Relaxed structures from a DFT study of the etch step (*O)3SiF + HF(g) → (*O)2SiF2 + *OH (HF breaking the Si-O back bond, with a neighbouring group of the surface as the proton's relay) on amorphous SiO2 with 1.4 free OH per nm²

They can include metastable forms, forms that only their symmetry keeps from distorting, and reference structures, such as a clean host or a free molecule. Many lattices were held, and may come from another functional. Learned potentials proposed many of the starting structures, and made any amorphous part.

A slab (2 F, 8 H, 57 O and 29 Si atoms), relaxed in r2SCAN+rVV10 with the first 34 atoms held:
96
Lattice="12.0481 0 0 -0.1842 12.0409 0 0 0 25" pbc="T T F"
H 6.495 8.504 6
H 1.397 2.37 6.221
H 5.891 4.253 6.189
H 11.44 11.547 6.235
O 0.269 11.591 6.618
O 0.771 2.226 6.933
O 8.161 3.645 7.092
H 10.633 4.226 7.212
Si 6.606 3.958 7.436
Si 6.571 8.685 7.449
Si 0.771 0.764 7.654
O 7.192 10.182 7.744
H 2.94 4.14 7.884
Si 9.444 3.98 8.027
O 5.941 2.668 8.148
O 7.549 7.546 8.092
O 5.076 8.57 8.086
O 2.237 0.405 8.21
O 6.488 5.182 8.481
O 9.145 0.083 8.704
O 11.695 0.874 8.784
O 9.067 5.368 8.81
O 3.884 10.753 8.875
O 9.703 2.679 8.951
Si 7.654 6.183 8.968
Si 7.948 10.878 9.001
Si 3.326 0.06 9.347
Si 10.2 1.178 9.301
Si 4.285 9.267 9.312
O 8.806 9.659 9.647
O 2.968 8.441 9.835
O 6.863 11.426 10.101
O 5.329 9.28 10.562
O 2.308 11.819 10.685
Si 3.061 4.296 9.368
O 3.141 5.891 9.508
O 4.472 1.136 9.64
Si 5.372 2.455 9.624
O 4.426 3.69 10.034
O 1.831 3.685 10.247
O 6.71 2.337 10.529
O 7.315 6.353 10.553
Si 2.874 7.031 10.596
O 10.382 1.078 10.883
O 1.417 6.769 11.257
Si 9.139 9.435 11.255
O 9.112 3.203 11.613
O 10.587 10.033 11.628
O 11.781 3.22 11.741
O 4.11 7.098 11.655
O 8.977 7.883 11.659
Si 7.079 11.516 11.698
Si 7.703 2.444 11.765
Si 1.35 3.368 11.772
Si 10.474 2.314 11.934
Si 5.013 8.427 11.945
Si 7.659 7.004 12.003
Si 1.991 0.309 12.148
O 8.009 10.276 12.076
O 8.151 0.852 12.173
O 2.032 1.957 12.243
O 0.27 11.913 12.411
O 6.436 7.942 12.514
O 5.764 11.77 12.598
O 1.662 4.664 12.749
Si 1.173 6.245 12.785
O 4.191 9.388 12.933
Si 11.292 10.743 12.919
O 6.871 3.008 12.995
O 7.767 5.849 13.182
O 2.795 11.679 13.257
O 10.344 1.669 13.379
O 11.709 6.309 13.387
O 0.274 9.625 13.522
O 1.976 7.393 13.638
Si 9.157 0.573 13.929
O 10.086 11.355 13.863
Si 3.576 10.447 13.985
Si 6.019 11.965 14.246
O 9.718 8.016 14.332
Si 1.278 8.68 14.398
O 7.615 11.644 14.393
Si 7.104 2.587 14.555
Si 7.079 5.575 14.623
Si 11.021 7.263 14.569
F 5.626 6.161 14.666
O 5.958 1.451 14.812
O 8.528 1.884 14.839
O 2.502 9.624 14.91
O 4.831 11.04 14.86
O 7.026 4.064 15.226
O 0.236 7.935 15.409
H 10.748 5.012 15.457
O 10.549 5.922 15.725
F 7.926 6.313 15.758
H 9.574 6.03 15.86

A slab (2 F, 8 H, 57 O and 29 Si atoms), relaxed in r2SCAN+rVV10 with the first 34 atoms held:
96
Lattice="12.0481 0 0 -0.1842 12.0409 0 0 0 25" pbc="T T F"
H 6.495 8.504 6
H 1.397 2.37 6.221
H 5.891 4.253 6.189
H 11.44 11.547 6.235
O 0.269 11.591 6.618
O 0.771 2.226 6.933
O 8.161 3.645 7.092
H 10.633 4.226 7.212
Si 6.606 3.958 7.436
Si 6.571 8.685 7.449
Si 0.771 0.764 7.654
O 7.192 10.182 7.744
H 2.94 4.14 7.884
Si 9.444 3.98 8.027
O 5.941 2.668 8.148
O 7.549 7.546 8.092
O 5.076 8.57 8.086
O 2.237 0.405 8.21
O 6.488 5.182 8.481
O 9.145 0.083 8.704
O 11.695 0.874 8.784
O 9.067 5.368 8.81
O 3.884 10.753 8.875
O 9.703 2.679 8.951
Si 7.654 6.183 8.968
Si 7.948 10.878 9.001
Si 3.326 0.06 9.347
Si 10.2 1.178 9.301
Si 4.285 9.267 9.312
O 8.806 9.659 9.647
O 2.968 8.441 9.835
O 6.863 11.426 10.101
O 5.329 9.28 10.562
O 2.308 11.819 10.685
Si 3.059 4.295 9.368
O 3.136 5.89 9.509
O 4.472 1.136 9.639
Si 5.371 2.456 9.624
O 4.424 3.69 10.033
O 1.83 3.684 10.247
O 6.708 2.337 10.528
O 7.318 6.348 10.555
Si 2.874 7.032 10.596
O 10.38 1.074 10.882
O 1.416 6.78 11.259
Si 9.137 9.433 11.253
O 9.11 3.198 11.612
O 10.586 10.032 11.627
O 11.778 3.212 11.732
O 4.111 7.096 11.655
O 8.978 7.881 11.658
Si 7.078 11.514 11.698
Si 7.701 2.44 11.765
Si 1.343 3.368 11.772
Si 10.47 2.309 11.936
Si 5.017 8.424 11.944
Si 7.664 6.998 12.006
Si 1.991 0.31 12.148
O 8.006 10.272 12.075
O 8.147 0.847 12.169
O 2.029 1.957 12.242
O 0.273 11.906 12.415
O 6.438 7.936 12.513
O 5.762 11.765 12.598
O 1.648 4.668 12.745
Si 1.164 6.249 12.781
O 4.195 9.382 12.936
Si 11.291 10.741 12.917
O 6.871 3.004 12.995
O 7.78 5.851 13.191
O 2.798 11.678 13.254
O 10.344 1.651 13.373
O 11.7 6.346 13.368
O 0.268 9.612 13.517
O 1.977 7.385 13.648
Si 9.16 0.567 13.932
O 10.087 11.342 13.87
Si 3.581 10.448 13.981
Si 6.021 11.964 14.246
O 9.696 7.996 14.329
Si 1.284 8.681 14.391
O 7.615 11.634 14.391
Si 7.108 2.584 14.555
Si 7.132 5.575 14.649
Si 11.019 7.277 14.557
F 5.706 6.221 14.748
O 5.961 1.448 14.813
O 8.528 1.873 14.838
O 2.502 9.627 14.907
O 4.832 11.039 14.862
O 7.024 4.058 15.227
O 0.235 7.949 15.415
O 10.625 5.996 15.812
F 8.015 6.264 15.79
H 9.656 6.103 15.987
H 11.126 6.09 16.634

A slab (2 F, 8 H, 57 O and 29 Si atoms), relaxed in r2SCAN+rVV10 with the first 34 atoms held:
96
Lattice="12.0481 0 0 -0.1842 12.0409 0 0 0 25" pbc="T T F"
H 6.495 8.504 6
H 1.397 2.37 6.221
H 5.891 4.253 6.189
H 11.44 11.547 6.235
O 0.269 11.591 6.618
O 0.771 2.226 6.933
O 8.161 3.645 7.092
H 10.633 4.226 7.212
Si 6.606 3.958 7.436
Si 6.571 8.685 7.449
Si 0.771 0.764 7.654
O 7.192 10.182 7.744
H 2.94 4.14 7.884
Si 9.444 3.98 8.027
O 5.941 2.668 8.148
O 7.549 7.546 8.092
O 5.076 8.57 8.086
O 2.237 0.405 8.21
O 6.488 5.182 8.481
O 9.145 0.083 8.704
O 11.695 0.874 8.784
O 9.067 5.368 8.81
O 3.884 10.753 8.875
O 9.703 2.679 8.951
Si 7.654 6.183 8.968
Si 7.948 10.878 9.001
Si 3.326 0.06 9.347
Si 10.2 1.178 9.301
Si 4.285 9.267 9.312
O 8.806 9.659 9.647
O 2.968 8.441 9.835
O 6.863 11.426 10.101
O 5.329 9.28 10.562
O 2.308 11.819 10.685
Si 3.048 4.294 9.367
O 3.117 5.889 9.51
O 4.473 1.138 9.641
Si 5.367 2.463 9.627
O 4.417 3.695 10.029
O 1.822 3.668 10.24
O 7.327 6.386 10.544
O 6.692 2.367 10.553
Si 2.862 7.032 10.597
O 10.386 1.07 10.88
O 1.402 6.778 11.26
Si 9.133 9.447 11.258
O 9.117 3.197 11.613
O 4.102 7.099 11.651
O 8.976 7.91 11.739
O 10.58 10.033 11.653
Si 7.071 11.532 11.698
Si 7.702 2.451 11.781
O 11.78 3.207 11.75
Si 1.347 3.362 11.772
Si 10.472 2.303 11.938
Si 5.007 8.424 11.944
Si 7.655 7.001 12.005
O 8 10.287 12.076
Si 1.997 0.304 12.152
O 8.139 0.857 12.161
O 2.025 1.949 12.244
O 0.287 11.877 12.435
O 6.427 7.933 12.524
O 5.758 11.781 12.604
O 1.679 4.663 12.732
Si 1.182 6.241 12.788
O 4.201 9.387 12.941
Si 11.297 10.729 12.949
O 6.911 3.014 13.038
O 7.79 5.842 13.157
O 2.809 11.681 13.255
O 10.345 1.621 13.365
O 11.741 6.305 13.434
O 1.989 7.398 13.628
O 0.209 9.582 13.596
O 10.09 11.319 13.909
Si 9.172 0.553 13.961
Si 3.58 10.448 13.988
F 5.42 5.714 14.232
Si 6.022 11.977 14.253
Si 1.276 8.657 14.417
O 7.616 11.622 14.388
Si 6.956 5.516 14.519
Si 7.162 2.59 14.6
O 9.845 7.712 14.577
O 5.997 1.459 14.837
O 8.565 1.845 14.881
Si 11.205 6.897 14.882
O 2.494 9.629 14.9
O 4.832 11.049 14.865
H 9.152 7.688 15.244
O 7.126 4.075 15.261
O 0.336 7.878 15.499
F 7.378 6.59 15.6
O 10.859 5.713 15.93
H 11.565 5.305 16.434

A slab (2 F, 8 H, 57 O and 29 Si atoms), relaxed in r2SCAN+rVV10 with the first 34 atoms held:
96
Lattice="12.0481 0 0 -0.1842 12.0409 0 0 0 25" pbc="T T F"
H 6.495 8.504 6
H 1.397 2.37 6.221
H 5.891 4.253 6.189
H 11.44 11.547 6.235
O 0.269 11.591 6.618
O 0.771 2.226 6.933
O 8.161 3.645 7.092
H 10.633 4.226 7.212
Si 6.606 3.958 7.436
Si 6.571 8.685 7.449
Si 0.771 0.764 7.654
O 7.192 10.182 7.744
H 2.94 4.14 7.884
Si 9.444 3.98 8.027
O 5.941 2.668 8.148
O 7.549 7.546 8.092
O 5.076 8.57 8.086
O 2.237 0.405 8.21
O 6.488 5.182 8.481
O 9.145 0.083 8.704
O 11.695 0.874 8.784
O 9.067 5.368 8.81
O 3.884 10.753 8.875
O 9.703 2.679 8.951
Si 7.654 6.183 8.968
Si 7.948 10.878 9.001
Si 3.326 0.06 9.347
Si 10.2 1.178 9.301
Si 4.285 9.267 9.312
O 8.806 9.659 9.647
O 2.968 8.441 9.835
O 6.863 11.426 10.101
O 5.329 9.28 10.562
O 2.308 11.819 10.685
Si 2.982 4.295 9.354
O 3.07 5.887 9.52
Si 5.342 2.505 9.634
O 4.485 1.142 9.652
O 4.337 3.699 10.008
O 1.747 3.641 10.203
O 6.597 2.642 10.644
O 7.395 6.403 10.553
Si 2.863 7.041 10.604
O 10.463 1.074 10.87
O 1.404 6.794 11.273
Si 9.114 9.529 11.277
O 9.173 3.247 11.542
O 4.094 7.121 11.669
O 10.531 10.167 11.722
Si 7.072 11.622 11.683
Si 7.737 2.517 11.757
Si 1.374 3.321 11.762
O 9.019 7.996 11.786
O 8.119 0.938 11.864
Si 10.46 2.297 11.921
O 11.814 3.16 11.877
Si 7.734 7.019 12.01
Si 5.045 8.422 11.957
O 7.958 10.338 12.086
Si 2.033 0.294 12.164
O 2.1 1.936 12.228
O 6.451 7.873 12.519
O 0.312 11.923 12.493
O 5.791 11.922 12.64
O 1.786 4.626 12.679
Si 1.209 6.165 12.759
O 4.303 9.391 13.005
Si 11.342 10.763 13.006
O 8.063 5.898 13.142
O 7.218 2.981 13.189
O 10.22 1.602 13.34
O 11.739 6.089 13.349
O 2.825 11.641 13.259
O 0.233 9.564 13.554
O 1.928 7.307 13.686
Si 3.608 10.435 14.028
O 10.258 11.332 14.136
Si 9.331 0.522 14.223
Si 6.259 0.072 14.277
O 7.696 11.716 14.312
Si 1.205 8.585 14.422
Si 7.526 2.64 14.749
Si 8.276 5.662 14.739
Si 11.4 6.37 14.931
O 2.469 9.563 14.872
O 4.855 11.169 14.863
O 6.25 1.573 14.98
O 9.81 6.088 15.118
O 8.819 1.75 15.242
O 7.832 4.169 15.278
O 0.056 7.801 15.347
F 7.35 6.668 15.516
O 0.145 5.31 15.902
H 11.823 4.434 16.038
H 1.627 5.917 16.531
F 2.417 6.388 16.726

A slab (2 F, 8 H, 57 O and 29 Si atoms), relaxed in r2SCAN+rVV10 with the first 34 atoms held:
96
Lattice="12.0481 0 0 -0.1842 12.0409 0 0 0 25" pbc="T T F"
H 6.495 8.504 6
H 1.397 2.37 6.221
H 5.891 4.253 6.189
H 11.44 11.547 6.235
O 0.269 11.591 6.618
O 0.771 2.226 6.933
O 8.161 3.645 7.092
H 10.633 4.226 7.212
Si 6.606 3.958 7.436
Si 6.571 8.685 7.449
Si 0.771 0.764 7.654
O 7.192 10.182 7.744
H 2.94 4.14 7.884
Si 9.444 3.98 8.027
O 5.941 2.668 8.148
O 7.549 7.546 8.092
O 5.076 8.57 8.086
O 2.237 0.405 8.21
O 6.488 5.182 8.481
O 9.145 0.083 8.704
O 11.695 0.874 8.784
O 9.067 5.368 8.81
O 3.884 10.753 8.875
O 9.703 2.679 8.951
Si 7.654 6.183 8.968
Si 7.948 10.878 9.001
Si 3.326 0.06 9.347
Si 10.2 1.178 9.301
Si 4.285 9.267 9.312
O 8.806 9.659 9.647
O 2.968 8.441 9.835
O 6.863 11.426 10.101
O 5.329 9.28 10.562
O 2.308 11.819 10.685
Si 2.968 4.29 9.356
O 3.064 5.885 9.518
Si 5.337 2.51 9.635
O 4.488 1.141 9.652
O 4.326 3.697 10.005
O 1.736 3.647 10.212
O 7.398 6.402 10.555
Si 2.866 7.04 10.598
O 6.585 2.668 10.651
O 10.464 1.075 10.869
O 1.403 6.816 11.267
Si 9.111 9.534 11.279
O 9.169 3.254 11.533
O 4.095 7.119 11.667
O 10.526 10.17 11.734
Si 7.07 11.627 11.681
O 8.107 0.946 11.833
Si 7.735 2.524 11.752
Si 1.362 3.317 11.775
O 9.019 8 11.788
Si 10.453 2.299 11.92
O 11.801 3.165 11.867
Si 7.739 7.018 12.011
Si 5.048 8.42 11.954
O 7.953 10.341 12.086
Si 2.032 0.297 12.164
O 2.101 1.934 12.214
O 6.451 7.866 12.521
O 0.318 11.906 12.501
O 5.792 11.925 12.644
O 1.781 4.638 12.672
Si 1.208 6.171 12.741
O 4.31 9.386 13.009
Si 11.337 10.764 13.019
O 8.073 5.9 13.147
O 7.233 2.974 13.196
O 10.18 1.591 13.324
O 11.734 6.126 13.325
O 2.829 11.638 13.254
O 0.209 9.541 13.571
O 1.94 7.294 13.693
Si 3.617 10.441 14.021
Si 9.343 0.524 14.246
O 10.267 11.331 14.158
Si 6.266 0.078 14.278
O 7.702 11.722 14.309
Si 1.209 8.582 14.413
Si 8.3 5.658 14.742
Si 7.546 2.635 14.755
F 0.531 2.734 14.821
Si 11.419 6.353 14.916
O 2.476 9.554 14.866
O 4.86 11.171 14.865
O 6.258 1.576 14.987
O 9.829 6.107 15.116
H 0.336 3.578 15.196
O 8.826 1.743 15.269
O 7.848 4.169 15.28
O 0.112 7.763 15.385
F 7.371 6.659 15.529
O 0.094 5.157 15.79
H 0.851 5.422 16.321

A slab (2 F, 8 H, 57 O and 29 Si atoms), relaxed in r2SCAN+rVV10 with the first 34 atoms held:
96
Lattice="12.0481 0 0 -0.1842 12.0409 0 0 0 25" pbc="T T F"
H 6.495 8.504 6
H 1.397 2.37 6.221
H 5.891 4.253 6.189
H 11.44 11.547 6.235
O 0.269 11.591 6.618
O 0.771 2.226 6.933
O 8.161 3.645 7.092
H 10.633 4.226 7.212
Si 6.606 3.958 7.436
Si 6.571 8.685 7.449
Si 0.771 0.764 7.654
O 7.192 10.182 7.744
H 2.94 4.14 7.884
Si 9.444 3.98 8.027
O 5.941 2.668 8.148
O 7.549 7.546 8.092
O 5.076 8.57 8.086
O 2.237 0.405 8.21
O 6.488 5.182 8.481
O 9.145 0.083 8.704
O 11.695 0.874 8.784
O 9.067 5.368 8.81
O 3.884 10.753 8.875
O 9.703 2.679 8.951
Si 7.654 6.183 8.968
Si 7.948 10.878 9.001
Si 3.326 0.06 9.347
Si 10.2 1.178 9.301
Si 4.285 9.267 9.312
O 8.806 9.659 9.647
O 2.968 8.441 9.835
O 6.863 11.426 10.101
O 5.329 9.28 10.562
O 2.308 11.819 10.685
Si 2.969 4.29 9.357
O 3.063 5.885 9.52
Si 5.338 2.509 9.634
O 4.488 1.14 9.651
O 4.328 3.698 10.005
O 1.738 3.646 10.213
O 7.397 6.401 10.556
Si 2.865 7.041 10.599
O 6.586 2.663 10.651
O 10.461 1.074 10.869
O 1.402 6.819 11.269
Si 9.11 9.533 11.279
O 9.169 3.252 11.538
O 4.093 7.12 11.668
O 10.526 10.168 11.734
Si 7.069 11.626 11.681
O 8.106 0.945 11.841
Si 7.733 2.523 11.755
Si 1.363 3.318 11.776
O 9.017 7.999 11.789
Si 10.454 2.298 11.921
O 11.802 3.165 11.864
Si 7.737 7.018 12.012
Si 5.047 8.42 11.955
O 7.953 10.34 12.087
Si 2.031 0.297 12.164
O 2.102 1.933 12.214
O 6.45 7.867 12.522
O 0.318 11.905 12.499
O 5.791 11.922 12.646
O 1.783 4.64 12.67
Si 1.208 6.172 12.743
O 4.309 9.385 13.011
Si 11.336 10.764 13.018
O 7.227 2.977 13.197
O 8.069 5.903 13.151
O 10.187 1.59 13.326
O 11.734 6.123 13.326
O 2.828 11.637 13.254
O 0.207 9.543 13.573
O 1.938 7.296 13.695
Si 3.615 10.44 14.023
Si 9.341 0.524 14.243
O 10.264 11.329 14.158
Si 6.265 0.077 14.28
O 7.7 11.721 14.313
Si 1.207 8.584 14.415
Si 8.297 5.659 14.745
Si 7.542 2.636 14.755
F 0.591 2.77 14.784
Si 11.418 6.354 14.916
O 2.473 9.556 14.869
O 4.858 11.17 14.867
O 6.256 1.575 14.989
O 9.827 6.108 15.117
H 0.384 3.607 15.171
O 8.824 1.745 15.264
O 7.843 4.17 15.282
O 0.108 7.765 15.387
F 7.373 6.66 15.538
O 0.101 5.159 15.785
H 0.803 5.436 16.38

A slab (2 F, 8 H, 57 O and 29 Si atoms), relaxed in r2SCAN+rVV10 with the first 34 atoms held:
96
Lattice="12.0481 0 0 -0.1842 12.0409 0 0 0 25" pbc="T T F"
H 6.495 8.504 6
H 1.397 2.37 6.221
H 5.891 4.253 6.189
H 11.44 11.547 6.235
O 0.269 11.591 6.618
O 0.771 2.226 6.933
O 8.161 3.645 7.092
H 10.633 4.226 7.212
Si 6.606 3.958 7.436
Si 6.571 8.685 7.449
Si 0.771 0.764 7.654
O 7.192 10.182 7.744
H 2.94 4.14 7.884
Si 9.444 3.98 8.027
O 5.941 2.668 8.148
O 7.549 7.546 8.092
O 5.076 8.57 8.086
O 2.237 0.405 8.21
O 6.488 5.182 8.481
O 9.145 0.083 8.704
O 11.695 0.874 8.784
O 9.067 5.368 8.81
O 3.884 10.753 8.875
O 9.703 2.679 8.951
Si 7.654 6.183 8.968
Si 7.948 10.878 9.001
Si 3.326 0.06 9.347
Si 10.2 1.178 9.301
Si 4.285 9.267 9.312
O 8.806 9.659 9.647
O 2.968 8.441 9.835
O 6.863 11.426 10.101
O 5.329 9.28 10.562
O 2.308 11.819 10.685
Si 3.051 4.292 9.365
O 3.124 5.887 9.508
O 4.475 1.136 9.64
Si 5.369 2.46 9.626
O 4.419 3.692 10.029
O 1.822 3.663 10.231
O 6.698 2.359 10.547
O 7.331 6.394 10.543
Si 2.863 7.03 10.594
O 10.385 1.075 10.882
O 1.402 6.771 11.25
Si 9.131 9.449 11.26
O 9.116 3.201 11.613
O 10.578 10.037 11.65
O 4.1 7.099 11.65
Si 7.069 11.534 11.699
Si 7.702 2.455 11.778
O 11.785 3.213 11.75
Si 1.354 3.361 11.766
O 8.975 7.915 11.757
Si 10.475 2.31 11.938
Si 5.002 8.427 11.945
Si 7.65 7.005 12.008
O 7.998 10.29 12.077
Si 1.995 0.304 12.151
O 8.142 0.86 12.169
O 2.028 1.948 12.239
O 0.283 11.881 12.431
O 6.422 7.939 12.525
O 5.755 11.787 12.601
O 1.702 4.661 12.718
Si 1.189 6.233 12.78
O 4.194 9.39 12.938
Si 11.291 10.737 12.947
O 6.896 3.019 13.025
O 7.766 5.841 13.156
O 2.803 11.681 13.255
O 10.344 1.64 13.371
O 11.747 6.27 13.426
O 1.973 7.407 13.616
O 0.19 9.59 13.609
Si 9.158 0.568 13.949
O 10.076 11.333 13.895
Si 3.571 10.446 13.989
F 5.365 5.662 14.156
Si 6.012 11.982 14.252
Si 1.26 8.657 14.42
O 7.607 11.636 14.391
Si 6.895 5.522 14.496
Si 7.139 2.6 14.59
O 9.84 7.498 14.665
O 5.981 1.465 14.829
O 8.549 1.866 14.868
Si 11.278 6.798 14.921
O 2.482 9.627 14.897
O 4.826 11.049 14.861
O 7.104 4.087 15.25
H 9.297 7.721 15.425
O 0.332 7.872 15.504
F 7.248 6.606 15.586
H 10.719 4.811 15.802
O 11.244 5.59 15.998

A slab (2 F, 8 H, 57 O and 29 Si atoms), relaxed in r2SCAN+rVV10 with the first 34 atoms held:
96
Lattice="12.0481 0 0 -0.1842 12.0409 0 0 0 25" pbc="T T F"
H 6.495 8.504 6
H 1.397 2.37 6.221
H 5.891 4.253 6.189
H 11.44 11.547 6.235
O 0.269 11.591 6.618
O 0.771 2.226 6.933
O 8.161 3.645 7.092
H 10.633 4.226 7.212
Si 6.606 3.958 7.436
Si 6.571 8.685 7.449
Si 0.771 0.764 7.654
O 7.192 10.182 7.744
H 2.94 4.14 7.884
Si 9.444 3.98 8.027
O 5.941 2.668 8.148
O 7.549 7.546 8.092
O 5.076 8.57 8.086
O 2.237 0.405 8.21
O 6.488 5.182 8.481
O 9.145 0.083 8.704
O 11.695 0.874 8.784
O 9.067 5.368 8.81
O 3.884 10.753 8.875
O 9.703 2.679 8.951
Si 7.654 6.183 8.968
Si 7.948 10.878 9.001
Si 3.326 0.06 9.347
Si 10.2 1.178 9.301
Si 4.285 9.267 9.312
O 8.806 9.659 9.647
O 2.968 8.441 9.835
O 6.863 11.426 10.101
O 5.329 9.28 10.562
O 2.308 11.819 10.685
Si 3.048 4.294 9.366
O 3.118 5.889 9.508
O 4.474 1.137 9.642
Si 5.368 2.462 9.627
O 4.415 3.694 10.028
O 1.821 3.669 10.238
O 7.327 6.386 10.544
O 6.692 2.371 10.554
Si 2.863 7.032 10.595
O 10.388 1.073 10.881
O 1.403 6.777 11.258
Si 9.132 9.448 11.259
O 9.119 3.199 11.609
O 4.104 7.099 11.649
O 8.976 7.911 11.74
O 10.58 10.035 11.652
Si 7.072 11.534 11.698
Si 7.704 2.452 11.779
O 11.783 3.209 11.752
Si 1.35 3.362 11.77
Si 10.473 2.306 11.939
Si 5.007 8.425 11.944
Si 7.655 7.001 12.004
O 7.999 10.288 12.076
Si 1.998 0.305 12.152
O 8.139 0.859 12.159
O 2.029 1.95 12.243
O 0.288 11.878 12.436
O 6.427 7.934 12.524
O 5.758 11.784 12.603
O 1.686 4.664 12.729
Si 1.187 6.242 12.786
O 4.2 9.387 12.94
Si 11.297 10.73 12.949
O 6.916 3.017 13.038
O 7.789 5.843 13.158
O 2.81 11.682 13.255
O 10.343 1.628 13.368
O 11.747 6.3 13.436
O 1.991 7.401 13.624
O 0.208 9.582 13.597
O 10.09 11.323 13.908
Si 9.173 0.557 13.964
Si 3.58 10.448 13.988
F 5.42 5.728 14.239
Si 6.021 11.981 14.251
Si 1.276 8.657 14.417
O 7.615 11.628 14.386
Si 6.954 5.52 14.52
Si 7.161 2.593 14.601
O 9.85 7.712 14.592
O 5.995 1.462 14.835
O 8.563 1.847 14.886
Si 11.208 6.891 14.884
O 2.493 9.63 14.9
O 4.833 11.05 14.863
H 9.136 7.64 15.233
O 7.118 4.078 15.261
O 0.34 7.873 15.497
F 7.386 6.593 15.6
O 10.856 5.703 15.925
H 11.56 5.214 16.353

A slab (2 F, 8 H, 57 O and 29 Si atoms), relaxed in r2SCAN+rVV10 with the first 34 atoms held:
96
Lattice="12.0481 0 0 -0.1842 12.0409 0 0 0 25" pbc="T T F"
H 6.495 8.504 6
H 1.397 2.37 6.221
H 5.891 4.253 6.189
H 11.44 11.547 6.235
O 0.269 11.591 6.618
O 0.771 2.226 6.933
O 8.161 3.645 7.092
H 10.633 4.226 7.212
Si 6.606 3.958 7.436
Si 6.571 8.685 7.449
Si 0.771 0.764 7.654
O 7.192 10.182 7.744
H 2.94 4.14 7.884
Si 9.444 3.98 8.027
O 5.941 2.668 8.148
O 7.549 7.546 8.092
O 5.076 8.57 8.086
O 2.237 0.405 8.21
O 6.488 5.182 8.481
O 9.145 0.083 8.704
O 11.695 0.874 8.784
O 9.067 5.368 8.81
O 3.884 10.753 8.875
O 9.703 2.679 8.951
Si 7.654 6.183 8.968
Si 7.948 10.878 9.001
Si 3.326 0.06 9.347
Si 10.2 1.178 9.301
Si 4.285 9.267 9.312
O 8.806 9.659 9.647
O 2.968 8.441 9.835
O 6.863 11.426 10.101
O 5.329 9.28 10.562
O 2.308 11.819 10.685
Si 3.05 4.292 9.367
O 3.12 5.887 9.509
O 4.475 1.135 9.64
Si 5.37 2.46 9.627
O 4.419 3.691 10.029
O 1.821 3.667 10.238
O 6.701 2.356 10.547
O 7.338 6.395 10.546
Si 2.862 7.031 10.595
O 10.379 1.066 10.881
O 1.4 6.781 11.252
Si 9.132 9.446 11.254
O 9.117 3.188 11.629
O 4.101 7.098 11.649
O 10.582 10.039 11.637
O 11.781 3.195 11.749
Si 7.066 11.526 11.699
Si 7.699 2.446 11.784
Si 1.347 3.363 11.771
O 8.979 7.916 11.759
Si 10.473 2.294 11.946
Si 5.003 8.423 11.944
Si 7.654 7.001 12.016
O 8.002 10.286 12.075
Si 2.003 0.311 12.151
O 8.137 0.849 12.173
O 2.035 1.953 12.242
O 0.288 11.889 12.426
O 6.423 7.937 12.524
O 5.755 11.772 12.605
O 1.67 4.669 12.723
Si 1.168 6.243 12.779
O 4.188 9.385 12.935
Si 11.299 10.743 12.928
O 6.888 3.007 13.028
O 7.784 5.847 13.168
O 2.805 11.681 13.256
O 10.353 1.595 13.367
O 11.718 6.32 13.399
O 1.969 7.4 13.626
O 0.187 9.589 13.596
Si 9.157 0.548 13.949
O 10.074 11.293 13.9
Si 3.57 10.443 13.987
F 5.369 5.599 14.095
Si 6.015 11.967 14.256
Si 1.258 8.656 14.415
O 7.61 11.612 14.394
Si 6.891 5.506 14.494
Si 7.144 2.589 14.592
O 9.798 7.73 14.678
O 5.988 1.449 14.835
Si 11.179 6.9 14.848
H 9.811 8.688 14.762
O 8.551 1.846 14.856
O 2.475 9.629 14.894
O 4.825 11.037 14.864
O 7.105 4.071 15.252
O 0.297 7.888 15.486
F 7.172 6.59 15.594
O 10.917 5.587 15.75
H 10.358 5.681 16.525
